Relaxed structures: Pm-3m VRh3(111) on Pnnm RuAs2(010)

2 cells of VRh3(111) on 3 of RuAs2(010), with [10-1] along [100]; the film is strained by +1.8% and −2.8% in the plane and +0.4% along its normal. The learned potential PET-MAD placed the film on the substrate, for up to three pairs of terminations. DFT then relaxed up to 6 Å on each side of the interface, with the rest of the substrate held and the rest of the film rigid, and the same atoms of each slab alone.

The interface (48 As, 36 Rh, 24 Ru and 12 V atoms), relaxed in r2SCAN+rVV10:
120
Lattice="0 5.4274 0 -8.975 0 0 0 0 50.4" pbc="T T F"
As -8.973 4.524 7.219
As -5.981 4.524 7.219
As -2.989 4.524 7.219
Ru -7.478 2.789 8.163
Ru -4.487 2.789 8.163
Ru -1.495 2.789 8.163
As -8.968 0.959 8.876
As -5.976 0.959 8.876
As -2.985 0.959 8.876
As -7.473 3.649 10.345
As -4.481 3.649 10.345
As -1.489 3.649 10.345
Ru -8.969 0.01 11.158
Ru -5.977 0.01 11.158
Ru -2.985 0.01 11.158
As -7.473 1.773 11.987
As -4.481 1.773 11.987
As -1.49 1.773 11.987
As -5.983 4.502 13.417
As -2.992 4.502 13.417
As 0 4.502 13.417
Ru -7.479 2.714 14.244
Ru -4.487 2.714 14.244
Ru -1.496 2.714 14.244
As -5.983 0.925 15.071
As -2.992 0.925 15.071
As 0 0.925 15.071
As -7.479 3.639 16.514
As -4.487 3.639 16.514
As -1.496 3.639 16.514
Ru -5.983 0 17.34
Ru -2.992 0 17.34
Ru 0 0 17.34
As -7.479 1.789 18.167
As -4.487 1.789 18.167
As -1.496 1.789 18.167
As -5.983 4.502 19.61
As -2.992 4.502 19.61
As 0 4.502 19.61
Ru -7.479 2.714 20.437
Ru -4.487 2.714 20.437
Ru -1.496 2.714 20.437
As -5.983 0.925 21.264
As -2.992 0.925 21.264
As 0 0.925 21.264
As -7.479 3.639 22.706
As -4.487 3.639 22.706
As -1.496 3.639 22.706
Ru -5.983 0 23.533
Ru -2.992 0 23.533
Ru 0 0 23.533
As -7.479 1.789 24.36
As -4.487 1.789 24.36
As -1.496 1.789 24.36
As -5.988 4.491 25.786
As -2.991 4.49 25.798
As -0.005 4.489 25.795
Ru -7.487 2.713 26.619
Ru -4.487 2.716 26.617
Ru -1.502 2.712 26.624
As -5.987 0.918 27.448
As -3.003 0.916 27.47
As 0 0.91 27.464
As -7.46 3.726 28.838
As -4.509 3.737 28.818
As -1.502 3.717 28.851
Ru -5.994 0.017 29.675
Ru -8.947 5.408 29.745
Ru -3.034 5.408 29.786
As -1.474 1.782 30.296
As -7.459 1.885 30.435
As -4.452 1.913 30.409
Rh -3.615 3.492 32.307
Rh -1.394 4.872 32.31
Rh -8.136 0.672 32.428
Rh -5.869 2.109 32.356
V -8.121 3.599 32.442
Rh -5.862 4.81 32.387
V -3.575 0.744 32.508
Rh -1.332 2.177 32.531
V -5.144 3.464 34.391
V -0.658 0.718 34.482
Rh -5.142 0.798 34.54
Rh -2.924 4.849 34.543
Rh -7.404 2.142 34.551
Rh -2.911 2.159 34.581
Rh -0.65 3.578 34.561
Rh -7.359 4.855 34.587
Rh -2.198 0.779 36.731
Rh -4.439 2.148 36.733
Rh -8.938 2.152 36.712
Rh -6.683 3.484 36.746
Rh -8.911 4.872 36.746
Rh -4.443 4.857 36.723
V -6.686 0.802 36.801
V -2.198 3.503 36.809
V -3.713 0.791 38.848
V -8.201 3.505 38.848
Rh -8.202 0.788 38.904
Rh -5.961 2.143 38.91
Rh -1.474 2.149 38.91
Rh -3.715 3.502 38.904
Rh -5.961 4.863 38.91
Rh -1.474 4.856 38.91
Rh -5.243 0.788 41.082
Rh -7.497 2.149 41.073
Rh -3.008 2.138 41.07
Rh -0.755 3.501 41.082
Rh -7.496 4.852 41.07
Rh -3.01 4.863 41.073
V -0.768 0.788 41.21
V -5.256 3.502 41.21
V -6.763 0.784 43.079
V -2.275 3.498 43.079
Rh -2.282 0.788 43.238
Rh -0.061 2.118 43.241
Rh -4.548 2.176 43.238
Rh -6.77 3.502 43.238
Rh -4.549 4.831 43.241
Rh -0.06 4.889 43.238

The strained slab of Pm-3m VRh3(111) alone (36 Rh and 12 V atoms), relaxed in r2SCAN+rVV10:
48
Lattice="0 5.4274 0 -8.975 0 0 0 0 24" pbc="T T F"
Rh -8.141 0.8 6.589
Rh -1.403 2.094 6.572
Rh -5.867 2.153 6.582
Rh -3.653 3.514 6.589
Rh -5.89 4.808 6.572
Rh -1.379 4.866 6.583
V -3.658 0.751 6.743
V -8.146 3.464 6.743
V -0.674 0.781 8.576
V -5.162 3.494 8.577
Rh -5.17 0.758 8.735
Rh -0.683 3.472 8.735
Rh -7.407 2.128 8.756
Rh -2.932 2.129 8.752
Rh -7.419 4.843 8.752
Rh -2.919 4.842 8.756
Rh -2.208 0.771 10.92
Rh -8.941 2.121 10.91
Rh -4.46 2.124 10.906
Rh -6.696 3.485 10.92
Rh -8.948 4.837 10.906
Rh -4.453 4.835 10.91
V -6.705 0.757 10.988
V -2.217 3.47 10.988
V -3.726 0.768 13.03
V -8.214 3.482 13.03
Rh -8.216 0.765 13.086
Rh -5.975 2.12 13.092
Rh -1.487 2.126 13.092
Rh -3.728 3.479 13.086
Rh -5.974 4.84 13.092
Rh -1.487 4.834 13.092
Rh -5.256 0.765 15.264
Rh -7.51 2.126 15.255
Rh -3.021 2.116 15.252
Rh -0.768 3.479 15.264
Rh -7.509 4.829 15.252
Rh -3.023 4.84 15.255
V -0.781 0.765 15.392
V -5.269 3.479 15.392
V -6.776 0.761 17.261
V -2.288 3.475 17.261
Rh -2.296 0.765 17.42
Rh -0.074 2.095 17.423
Rh -4.561 2.153 17.42
Rh -6.783 3.479 17.42
Rh -4.562 4.809 17.423
Rh -0.073 4.867 17.42
